Relaxed structures from a DFT study of a free-standing 0.8 nm diameter [110] nanowire of W (Im-3m); 14 atoms per repeat

They can include metastable forms, forms that only their symmetry keeps from distorting, and reference structures, such as a clean host or a free molecule. Many lattices were held, and may come from another functional.

A wire (14 W atoms), relaxed in PBEsol:
14
Lattice="4.487 0 0 0 18.9 0 0 -9.45 16.3679" pbc="T F F"
W 0 2.502 6.104
W 2.244 3.924 6.088
W 0 5.526 6.088
W 2.244 6.948 6.104
W 0 1.065 8.184
W 2.244 2.338 8.184
W 0 3.963 8.184
W 2.244 5.487 8.184
W 0 7.112 8.184
W 2.244 8.385 8.184
W 0 2.502 10.264
W 2.244 3.924 10.28
W 0 5.526 10.28
W 2.244 6.948 10.264

A wire (14 W atoms, spin-polarized), relaxed in r2SCAN:
14
Lattice="4.487 0 0 0 18.9 0 0 -9.45 16.3679" pbc="T F F"
W 0 2.481 6.1
W 2.244 3.918 6.07
W 0 5.532 6.07
W 2.244 6.968 6.1
W 0 1.039 8.184
W 2.244 2.341 8.184
W 0 3.964 8.184
W 2.244 5.486 8.184
W 0 7.109 8.184
W 2.244 8.411 8.184
W 0 2.482 10.268
W 2.244 3.918 10.298
W 0 5.532 10.298
W 2.244 6.969 10.268
